Relaxed surfaces of Li2BaSnS4 (I-42m)

Miller indices refer to the conventional cell with roughly a = 6.8 Å, c = 8.2 Å. A slab's termination, or an adsorbate's site, needn't be the most stable one. Unless it was free, the lattice is the bulk crystal's, which may come from another functional.

A (100) slab (4 Ba, 8 Li, 16 S and 4 Sn atoms), relaxed in r2SCAN+rVV10:
32
Lattice="6.7782 0 0 0 8.2071 0 0 0 28.7189" pbc="T T F"
S 5.461 2.539 7.854
S 1.317 5.668 7.854
Sn 0 4.104 9.049
Ba 0 0 9.206
Li 3.74 2.451 9.49
Li 3.038 5.756 9.49
S 1.489 2.769 10.485
S 5.289 5.438 10.485
S 4.855 1.348 11.342
S 1.923 6.859 11.342
Li 0.101 2.058 12.6
Li 6.678 6.149 12.6
Sn 3.389 0 12.673
Ba 3.389 4.104 12.724
S 2.057 1.431 14.054
S 4.722 6.776 14.054
S 5.446 2.672 14.665
S 1.332 5.535 14.665
Ba 0 0 15.995
Sn 0 4.104 16.046
Li 3.49 2.045 16.118
Li 3.289 6.162 16.118
S 1.466 2.756 17.377
S 5.312 5.451 17.377
S 4.878 1.334 18.234
S 1.9 6.873 18.234
Li 0.351 1.652 19.229
Li 6.427 6.555 19.229
Ba 3.389 4.104 19.513
Sn 3.389 0 19.67
S 2.072 1.564 20.864
S 4.706 6.643 20.864

A (001) slab (3 Ba, 6 Li, 12 S and 3 Sn atoms), relaxed in r2SCAN+rVV10:
24
Lattice="6.7782 0 0 0 6.7782 0 0 0 28.1107" pbc="T T F"
Li 0 3.389 8.117
S 1.848 2.076 8.547
S 4.93 4.703 8.547
Sn 3.389 3.389 9.825
Ba 0 0 10.074
S 4.725 2.006 11.294
S 2.053 4.772 11.294
Li 0 3.389 11.935
Li 3.389 0 11.953
S 1.372 1.383 12.665
S 5.406 5.395 12.665
Sn 0 0 14.055
Ba 3.389 3.389 14.055
S 5.406 1.383 15.446
S 1.372 5.395 15.446
Li 3.389 0 16.158
Li 0 3.389 16.175
S 2.053 2.006 16.817
S 4.725 4.772 16.817
Ba 0 0 18.037
Sn 3.389 3.389 18.286
S 4.93 2.076 19.564
S 1.848 4.703 19.564
Li 0 3.389 19.994

A (101) slab (6 Ba, 12 Li, 24 S and 6 Sn atoms), relaxed in r2SCAN+rVV10:
48
Lattice="6.7782 0 0 0 10.6443 0 0 0 31.4787" pbc="T T F"
Ba 6.745 0.217 8.204
S 5.449 2.983 8.462
S 1.806 8.47 8.548
Li 0.173 6.829 9.353
Li 3.72 1.93 9.767
Sn 6.776 3.285 10.425
S 1.444 5.152 10.365
Sn 3.29 8.471 10.425
S 4.734 10.436 10.385
S 1.445 1.331 10.6
S 4.818 6.655 10.588
Li 3.441 4.822 11.688
Li 6.752 10.017 11.848
S 5.33 3.314 12.352
S 1.996 8.69 12.447
Ba 6.75 6.329 13.101
Ba 3.338 0.975 13.185
S 1.989 3.964 13.753
S 5.374 9.293 13.806
Li 6.734 2.6 14.391
Li 3.362 7.897 14.426
S 1.332 0.804 15.595
S 4.738 6.114 15.561
Sn 3.343 4.172 15.712
Sn 6.732 9.49 15.767
S 4.721 2.213 15.884
S 1.349 7.548 15.918
Li 3.345 0.418 17.087
Li 6.751 5.765 17.053
S 1.985 4.369 17.673
S 5.378 9.698 17.725
Ba 6.727 2.042 18.293
Ba 3.361 7.333 18.378
S 5.385 4.972 19.031
S 1.941 10.348 19.127
Li 3.363 3.645 19.631
Li 0.052 8.84 19.791
S 4.835 1.687 20.878
S 1.429 7.007 20.891
S 1.345 3.226 21.093
Sn 6.679 5.191 21.053
S 4.833 8.51 21.114
Sn 3.386 10.377 21.054
Li 0.331 1.088 21.711
Li 3.562 6.833 22.125
S 5.195 5.192 22.931
S 2.06 0.034 23.017
Ba 3.356 2.8 23.275

A (100) slab (6 Ba, 12 Li, 24 S and 6 Sn atoms), relaxed in r2SCAN+rVV10 with the first 16 atoms held:
48
Lattice="6.7782 0 0 0 8.2071 0 0 0 35.497" pbc="T T F"
S 5.402 2.706 14.678
S 1.376 5.501 14.678
Ba 0 0 16.054
Li 3.389 2.052 16.054
Sn 0 4.104 16.054
Li 3.389 6.155 16.054
S 1.376 2.706 17.43
S 5.402 5.501 17.43
S 4.765 1.397 18.067
S 2.013 6.81 18.067
Sn 3.389 0 19.443
Li 0 2.052 19.443
Ba 3.389 4.104 19.443
Li 0 6.155 19.443
S 2.013 1.397 20.819
S 4.765 6.81 20.819
S 5.457 2.539 7.858
S 1.321 5.668 7.858
Sn 0 4.104 9.049
Ba 0 0 9.216
Li 3.729 2.441 9.483
Li 3.049 5.766 9.483
S 1.481 2.761 10.483
S 5.297 5.446 10.483
S 4.845 1.35 11.344
S 1.933 6.858 11.344
Li 0.073 2.069 12.609
Li 6.705 6.138 12.609
Sn 3.389 0 12.684
Ba 3.389 4.104 12.705
S 2.021 1.424 14.043
S 4.757 6.783 14.043
S 5.41 2.679 21.454
S 1.368 5.528 21.454
Ba 0 0 22.793
Sn 0 4.104 22.814
Li 3.463 2.035 22.888
Li 3.316 6.172 22.888
S 1.456 2.754 24.153
S 5.322 5.453 24.153
S 4.87 1.343 25.014
S 1.908 6.864 25.014
Li 0.34 1.663 26.014
Li 6.438 6.544 26.014
Ba 3.389 4.104 26.281
Sn 3.389 0 26.448
S 2.068 1.565 27.639
S 4.71 6.642 27.639
